Relaxed structures from a DFT study of interstitial N at the 1/2⟨111⟩ 71° mixed dislocation in W (Im-3m)

They can include metastable forms and reference structures, such as a clean host or a free molecule. Learned potentials proposed many of the starting structures, and made any amorphous part.

The defect in the dipole's cell (NW609), relaxed in PBEsol with the first 411 atoms held:
610
Lattice="37.532 0 -0.4553 1.2473 31.2353 0.4388 0 0 8.1959" pbc="T T T"
W 36.922 8.81 -0.157
W 33.022 10.916 -0.154
W 36.726 13.341 -0.213
W 21.42 4.219 -0.142
W 37.208 4.397 -0.07
W 25.363 6.362 -0.116
W 33.159 6.452 -0.11
W 17.566 6.561 -0.118
W 29.231 8.595 -0.12
W 21.526 8.669 -0.101
W 25.385 10.83 -0.106
W 17.797 11.057 -0.054
W 29.192 13.066 -0.135
W 21.614 13.177 -0.065
W 37.399 0.061 0.01
W 13.908 8.953 -0.039
W 6.756 9.249 0.12
W 10.371 11.446 0.058
W 6.653 13.708 0.131
W 2.994 11.273 0.212
W 3.523 6.744 0.343
W 3.838 2.419 0.469
W 7.911 0.322 0.568
W 7.907 4.784 0.565
W 15.943 0.062 0.672
W 11.978 2.424 0.666
W 35.546 11.012 0.735
W 35.432 15.554 0.689
W 31.907 4.207 0.823
W 16.131 4.413 0.751
W 27.957 6.356 0.797
W 20.171 6.474 0.792
W 35.771 6.537 0.798
W 12.288 6.76 0.789
W 24.091 8.611 0.802
W 31.803 8.641 0.783
W 16.423 8.842 0.838
W 27.934 10.818 0.79
W 20.313 10.959 0.836
W 24.13 13.098 0.822
W 31.718 13.124 0.751
W 35.968 2.169 0.872
W 12.826 11.303 0.92
W 16.62 13.393 0.892
W 20.399 15.504 0.876
W 16.709 17.959 0.935
W 9.076 9.259 1.008
W 9.16 13.718 0.997
W 12.926 15.843 0.955
W 9.161 18.182 1.005
W 5.337 20.39 1.029
W 12.977 20.359 0.983
W 1.452 22.523 1.033
W 16.852 22.491 0.982
W 9.16 22.655 1.008
W 13.052 24.835 1.013
W 5.264 24.85 1.003
W 1.271 26.945 0.972
W 9.16 27.111 1.008
W 5.193 29.272 0.968
W 13.122 29.267 1.047
W 5.451 11.428 1.072
W 1.678 13.475 1.123
W 5.385 15.907 1.051
W 1.591 18.018 1.079
W 1.912 8.925 1.174
W 2.36 4.516 1.311
W 6.277 6.861 1.318
W 2.561 0.18 1.399
W 6.558 2.53 1.437
W 10.575 0.283 1.526
W 37.806 20.226 1.523
W 14.682 2.297 1.61
W 10.719 4.663 1.593
W 34.229 13.221 1.635
W 37.92 15.684 1.569
W 18.784 4.309 1.671
W 34.549 4.293 1.742
W 22.768 6.404 1.702
W 30.556 6.389 1.712
W 14.949 6.658 1.708
W 26.66 8.584 1.707
W 18.968 8.748 1.732
W 34.368 8.715 1.682
W 30.483 10.849 1.685
W 22.843 10.88 1.731
W 26.659 13.057 1.709
W 11.452 9.096 1.848
W 15.3 11.17 1.795
W 19.111 13.28 1.779
W 15.421 15.735 1.838
W 19.2 17.846 1.822
W 7.911 11.514 1.931
W 11.654 13.638 1.864
W 7.902 15.95 1.929
W 11.69 18.141 1.892
W 15.507 20.279 1.878
W 7.886 20.421 1.924
W 4.017 22.598 1.932
W 11.729 22.629 1.912
W 15.649 24.765 1.923
W 7.863 24.883 1.917
W 3.912 27.032 1.891
W 11.777 27.084 1.933
W 7.839 29.327 1.903
W 4.376 9.074 2.019
W 4.16 13.613 1.998
W 4.102 18.114 1.963
W 15.78 29.173 1.978
W 0.517 11.131 2.072
W 0.861 6.637 2.158
W 5.245 0.282 2.342
W 1.129 2.289 2.257
W 5.096 4.655 2.27
W 9.261 2.533 2.429
W 13.256 0.18 2.469
W 17.369 2.176 2.541
W 9.531 6.867 2.54
W 36.726 13.341 2.519
W 32.94 15.429 2.542
W 36.627 17.897 2.471
W 21.42 4.219 2.59
W 13.451 4.529 2.555
W 25.363 6.362 2.616
W 33.159 6.452 2.622
W 17.566 6.561 2.614
W 29.231 8.595 2.612
W 21.526 8.669 2.631
W 36.922 8.81 2.575
W 25.385 10.83 2.626
W 33.022 10.916 2.578
W 29.192 13.066 2.597
W 37.399 0.061 2.742
W 37.208 4.397 2.662
W 13.908 8.953 2.693
W 17.797 11.057 2.678
W 21.614 13.177 2.667
W 14.137 13.515 2.74
W 17.91 15.619 2.723
W 10.371 11.446 2.79
W 10.42 15.925 2.807
W 14.206 18.062 2.78
W 6.628 18.173 2.849
W 10.435 20.409 2.82
W 6.588 22.644 2.835
W 14.294 22.57 2.815
W 2.66 24.786 2.824
W 10.456 24.877 2.831
W 6.541 27.09 2.815
W 2.529 29.18 2.769
W 10.478 29.326 2.844
W 6.756 9.249 2.852
W 2.994 11.273 2.944
W 6.653 13.708 2.863
W 2.88 15.809 2.904
W 2.798 20.323 2.869
W 14.401 27.02 2.856
W 3.523 6.744 3.075
W 3.838 2.419 3.201
W 7.911 0.322 3.3
W 7.907 4.784 3.297
W 15.943 0.062 3.404
W 11.978 2.424 3.398
W 35.432 15.554 3.421
W 16.131 4.413 3.483
W 27.957 6.356 3.529
W 20.171 6.474 3.524
W 35.771 6.537 3.53
W 12.288 6.76 3.521
W 24.091 8.611 3.534
W 31.803 8.641 3.515
W 27.934 10.818 3.522
W 35.546 11.012 3.467
W 31.718 13.124 3.483
W 35.968 2.169 3.604
W 31.907 4.207 3.555
W 16.423 8.842 3.57
W 20.313 10.959 3.568
W 24.13 13.098 3.554
W 16.62 13.393 3.624
W 20.399 15.504 3.608
W 9.076 9.259 3.741
W 12.826 11.303 3.652
W 9.16 13.718 3.729
W 12.926 15.843 3.687
W 16.709 17.959 3.667
W 9.161 18.182 3.737
W 12.977 20.359 3.715
W 16.852 22.491 3.714
W 9.16 22.655 3.74
W 13.052 24.835 3.745
W 5.264 24.85 3.735
W 1.271 26.945 3.704
W 9.16 27.111 3.74
W 5.193 29.272 3.7
W 5.451 11.428 3.804
W 5.385 15.907 3.783
W 1.591 18.018 3.811
W 5.337 20.39 3.761
W 1.452 22.523 3.765
W 13.122 29.267 3.779
W 1.912 8.925 3.906
W 1.678 13.475 3.855
W 2.36 4.516 4.043
W 6.277 6.861 4.05
W 2.561 0.18 4.131
W 6.558 2.53 4.169
W 10.576 0.283 4.258
W 14.682 2.297 4.342
W 10.719 4.663 4.325
W 37.92 15.684 4.301
W 37.806 20.226 4.255
W 18.784 4.309 4.403
W 22.768 6.404 4.434
W 30.556 6.389 4.444
W 14.949 6.658 4.44
W 26.66 8.584 4.439
W 34.368 8.715 4.414
W 30.483 10.849 4.417
W 26.659 13.057 4.441
W 34.229 13.221 4.367
W 34.549 4.293 4.474
W 18.968 8.748 4.464
W 22.843 10.88 4.463
W 15.3 11.17 4.526
W 19.111 13.28 4.511
W 11.452 9.096 4.58
W 11.655 13.638 4.596
W 15.421 15.735 4.57
W 19.2 17.846 4.554
W 11.69 18.141 4.624
W 15.507 20.279 4.61
W 11.729 22.629 4.644
W 7.863 24.883 4.649
W 3.912 27.032 4.623
W 7.839 29.327 4.635
W 7.911 11.514 4.663
W 4.16 13.613 4.73
W 7.902 15.95 4.661
W 4.102 18.114 4.695
W 7.886 20.421 4.656
W 4.017 22.598 4.664
W 15.649 24.765 4.655
W 11.777 27.084 4.665
W 15.78 29.173 4.71
W 4.376 9.074 4.751
W 0.517 11.131 4.804
W 0.861 6.637 4.89
W 1.129 2.289 4.989
W 5.096 4.655 5.002
W 5.245 0.282 5.074
W 13.256 0.18 5.201
W 9.261 2.533 5.161
W 36.627 17.897 5.203
W 17.369 2.176 5.273
W 21.42 4.219 5.322
W 13.451 4.529 5.287
W 25.363 6.362 5.348
W 17.566 6.561 5.346
W 9.53 6.866 5.272
W 29.231 8.595 5.344
W 36.922 8.81 5.307
W 33.022 10.916 5.31
W 29.192 13.066 5.329
W 36.726 13.341 5.251
W 32.94 15.429 5.274
W 37.207 4.397 5.394
W 33.159 6.452 5.354
W 21.526 8.669 5.363
W 13.908 8.953 5.425
W 25.385 10.83 5.358
W 17.797 11.057 5.41
W 21.614 13.177 5.399
W 37.399 0.061 5.474
W 10.371 11.446 5.522
W 14.137 13.515 5.472
W 17.91 15.619 5.455
W 10.42 15.925 5.539
W 14.206 18.062 5.511
W 14.294 22.57 5.547
W 6.541 27.09 5.547
W 2.529 29.18 5.501
W 6.756 9.249 5.584
W 6.653 13.708 5.595
W 2.88 15.809 5.636
W 6.628 18.173 5.581
W 2.798 20.323 5.601
W 10.435 20.409 5.552
W 6.588 22.644 5.567
W 2.66 24.786 5.556
W 10.456 24.877 5.563
W 14.401 27.02 5.588
W 10.478 29.326 5.576
W 2.994 11.273 5.676
W 3.523 6.744 5.807
W 3.838 2.419 5.933
W 7.911 0.322 6.032
W 7.907 4.784 6.029
W 15.943 0.062 6.136
W 11.978 2.424 6.13
W 16.131 4.413 6.215
W 31.803 8.641 6.246
W 35.546 11.012 6.199
W 31.718 13.124 6.215
W 35.432 15.554 6.153
W 35.968 2.169 6.336
W 31.907 4.207 6.287
W 27.957 6.356 6.261
W 20.171 6.474 6.256
W 35.771 6.537 6.262
W 12.288 6.76 6.253
W 24.091 8.611 6.266
W 16.423 8.842 6.302
W 27.934 10.818 6.254
W 20.313 10.959 6.3
W 24.13 13.098 6.286
W 20.399 15.504 6.34
W 12.826 11.303 6.384
W 16.62 13.393 6.356
W 12.926 15.843 6.419
W 16.709 17.959 6.399
W 12.977 20.359 6.447
W 16.852 22.491 6.446
W 1.271 26.945 6.436
W 5.193 29.272 6.432
W 9.076 9.26 6.472
W 5.451 11.428 6.536
W 9.16 13.718 6.46
W 5.385 15.907 6.515
W 1.591 18.018 6.543
W 9.161 18.182 6.469
W 5.337 20.39 6.493
W 1.452 22.523 6.497
W 9.16 22.655 6.472
W 13.052 24.835 6.477
W 5.264 24.85 6.467
W 9.16 27.111 6.472
W 13.122 29.267 6.511
W 1.912 8.925 6.638
W 1.678 13.475 6.587
W 2.36 4.516 6.775
W 6.277 6.861 6.782
W 2.561 0.18 6.863
W 6.558 2.53 6.901
W 10.575 0.283 6.99
W 37.92 15.684 7.033
W 37.806 20.226 6.987
W 14.682 2.297 7.074
W 18.784 4.309 7.135
W 10.719 4.663 7.057
W 34.368 8.715 7.146
W 30.483 10.849 7.149
W 34.229 13.221 7.099
W 34.549 4.293 7.206
W 22.768 6.404 7.166
W 30.556 6.389 7.176
W 14.949 6.658 7.172
W 26.66 8.584 7.171
W 18.968 8.748 7.196
W 22.843 10.88 7.195
W 26.659 13.057 7.173
W 19.111 13.28 7.243
W 11.452 9.096 7.312
W 15.3 11.17 7.259
W 11.654 13.638 7.328
W 15.421 15.735 7.302
W 19.2 17.846 7.286
W 15.507 20.279 7.342
W 7.911 11.514 7.395
W 7.902 15.95 7.393
W 4.102 18.114 7.427
W 11.69 18.141 7.356
W 7.886 20.421 7.388
W 4.017 22.598 7.396
W 11.729 22.629 7.376
W 15.649 24.765 7.387
W 7.863 24.883 7.381
W 3.912 27.032 7.355
W 11.777 27.084 7.397
W 15.78 29.173 7.442
W 7.839 29.327 7.367
W 4.376 9.074 7.483
W 0.517 11.131 7.536
W 4.16 13.613 7.462
W 0.861 6.637 7.622
W 1.129 2.289 7.721
W 5.096 4.655 7.734
W 5.245 0.282 7.806
W 13.256 0.18 7.933
W 9.261 2.532 7.893
W 36.627 17.897 7.935
W 17.369 2.176 8.005
W 13.451 4.529 8.019
W 9.531 6.866 8.004
W 32.94 15.429 8.006
W 14.137 13.515 8.204
W 17.91 15.619 8.187
W 14.206 18.062 8.244
W 2.529 29.18 8.234
W 10.42 15.925 8.271
W 6.628 18.173 8.313
W 2.798 20.323 8.333
W 10.435 20.409 8.284
W 6.588 22.644 8.299
W 14.294 22.57 8.279
W 2.66 24.786 8.288
W 10.456 24.877 8.295
W 14.401 27.02 8.32
W 6.541 27.09 8.279
W 10.478 29.326 8.308
W 2.88 15.809 8.368
W 25.343 1.911 -0.123
W 33.292 2.062 -0.053
W 29.279 4.15 -0.098
W 26.049 24.235 0.052
W 22.355 26.712 0.157
W 22.566 31.058 0.247
W 26.564 28.681 0.315
W 30.583 30.965 0.38
W 30.767 26.603 0.459
W 34.7 28.957 0.462
W 35.304 20.107 0.641
W 34.973 24.602 0.558
W 20.041 2.066 0.737
W 31.66 17.627 0.713
W 31.452 22.17 0.683
W 27.982 1.916 0.818
W 24.044 4.155 0.783
W 27.92 15.287 0.782
W 24.164 17.593 0.845
W 27.911 19.713 0.772
W 20.514 20.064 0.915
W 24.341 22.11 0.856
W 20.852 24.58 1.001
W 17.034 26.931 1.043
N 27.63 24.969 1.146
W 25.032 26.58 1.115
W 21.135 28.945 1.104
W 25.246 30.954 1.196
W 29.287 28.732 1.289
W 33.266 31.067 1.323
W 29.568 24.376 1.402
W 33.481 26.73 1.415
W 37.387 29.072 1.388
W 33.915 22.313 1.537
W 37.585 24.701 1.462
W 34.142 17.764 1.59
W 30.369 19.815 1.635
W 22.7 1.97 1.67
W 26.66 4.129 1.709
W 30.437 15.331 1.661
W 26.66 17.516 1.711
W 26.719 21.927 1.695
W 30.629 1.971 1.752
W 22.893 15.393 1.757
W 22.985 19.924 1.788
W 19.39 22.394 1.873
W 23.506 24.465 1.914
W 19.683 26.828 1.959
W 19.877 31.179 2.043
W 23.84 28.815 2.054
W 27.914 30.923 2.162
W 28.036 26.609 2.298
W 36.151 26.844 2.333
W 32 28.832 2.261
W 35.957 31.181 2.252
W 36.433 22.427 2.417
W 32.344 24.491 2.384
W 32.826 19.967 2.497
W 25.342 1.914 2.61
W 29.279 4.151 2.634
W 25.401 15.311 2.637
W 29.168 17.529 2.577
W 25.444 19.785 2.646
W 29.051 21.995 2.576
W 33.292 2.062 2.679
W 21.681 17.72 2.703
W 21.899 22.279 2.747
W 18.021 20.181 2.767
W 26.336 24.392 2.806
W 18.249 24.679 2.831
W 22.357 26.708 2.889
W 18.45 29.065 2.904
W 22.565 31.059 2.98
W 26.563 28.723 3.052
W 30.582 30.965 3.117
W 30.76 26.586 3.192
W 34.702 28.957 3.196
W 34.97 24.604 3.292
W 31.661 17.627 3.445
W 35.305 20.107 3.373
W 31.443 22.174 3.411
W 20.042 2.066 3.469
W 24.043 4.155 3.515
W 27.92 15.288 3.514
W 27.908 19.723 3.507
W 27.981 1.913 3.551
W 24.164 17.595 3.577
W 20.515 20.066 3.648
W 24.355 22.143 3.589
W 20.861 24.581 3.732
W 25.107 26.57 3.839
W 17.035 26.931 3.775
W 21.136 28.945 3.835
W 25.244 30.958 3.933
W 33.478 26.732 4.149
W 29.296 28.734 4.053
W 37.387 29.072 4.12
W 33.265 31.066 4.055
W 29.609 24.365 4.161
W 37.586 24.701 4.194
W 34.142 17.763 4.321
W 33.911 22.312 4.268
W 22.7 1.969 4.403
W 26.66 4.128 4.442
W 30.437 15.331 4.393
W 26.659 17.517 4.442
W 30.37 19.814 4.364
W 26.732 21.991 4.413
W 30.628 1.971 4.483
W 22.893 15.393 4.489
W 22.989 19.93 4.519
W 19.391 22.395 4.604
W 23.527 24.48 4.633
W 19.683 26.83 4.691
W 23.841 28.812 4.785
W 19.878 31.178 4.775
W 27.942 26.439 4.945
W 27.915 30.916 4.895
W 31.998 28.83 4.993
W 35.958 31.181 4.984
W 36.434 22.428 5.147
W 32.328 24.496 5.11
W 36.15 26.844 5.065
W 32.827 19.966 5.229
W 25.343 1.912 5.342
W 29.168 17.53 5.309
W 29.057 21.988 5.314
W 33.293 2.062 5.411
W 29.279 4.15 5.366
W 25.401 15.311 5.368
W 21.681 17.72 5.434
W 25.444 19.79 5.374
W 18.021 20.181 5.499
W 21.902 22.284 5.475
W 26.268 24.358 5.586
W 18.25 24.679 5.561
W 22.36 26.714 5.614
W 18.45 29.065 5.636
W 22.566 31.058 5.711
W 26.57 28.691 5.781
W 30.751 26.598 5.93
W 34.702 28.957 5.928
W 30.585 30.966 5.853
W 34.969 24.602 6.024
W 35.305 20.107 6.105
W 31.448 22.161 6.144
W 20.041 2.066 6.201
W 24.044 4.154 6.247
W 27.919 15.287 6.245
W 31.661 17.627 6.177
W 27.906 19.717 6.232
W 27.981 1.912 6.283
W 24.164 17.595 6.307
W 24.355 22.14 6.321
W 20.516 20.068 6.379
W 20.853 24.583 6.461
W 17.035 26.931 6.507
W 25.089 26.565 6.577
W 21.136 28.944 6.567
W 25.249 30.949 6.662
W 29.667 24.348 6.844
W 29.267 28.701 6.763
W 33.265 31.066 6.786
W 37.585 24.701 6.925
W 33.476 26.729 6.877
W 37.387 29.072 6.852
W 33.914 22.312 7
W 22.7 1.97 7.134
W 30.436 15.331 7.124
W 34.142 17.764 7.054
W 30.367 19.814 7.099
W 30.629 1.972 7.216
W 26.66 4.129 7.173
W 22.893 15.393 7.22
W 26.661 17.515 7.174
W 22.989 19.93 7.248
W 26.735 21.949 7.153
W 19.389 22.395 7.335
W 23.459 24.464 7.359
W 19.681 26.83 7.423
W 23.842 28.815 7.512
W 19.877 31.178 7.507
W 27.911 30.911 7.625
W 27.893 26.385 7.691
W 32.001 28.834 7.722
W 35.957 31.181 7.716
W 36.152 26.844 7.797
W 36.434 22.427 7.88
W 32.326 24.495 7.85
W 29.168 17.528 8.041
W 32.826 19.966 7.961
W 29.066 21.987 8.044
W 25.401 15.311 8.1
W 25.442 19.775 8.104
W 21.682 17.72 8.165
W 18.02 20.181 8.231
W 21.895 22.28 8.21
W 18.249 24.679 8.294
W 18.449 29.065 8.368
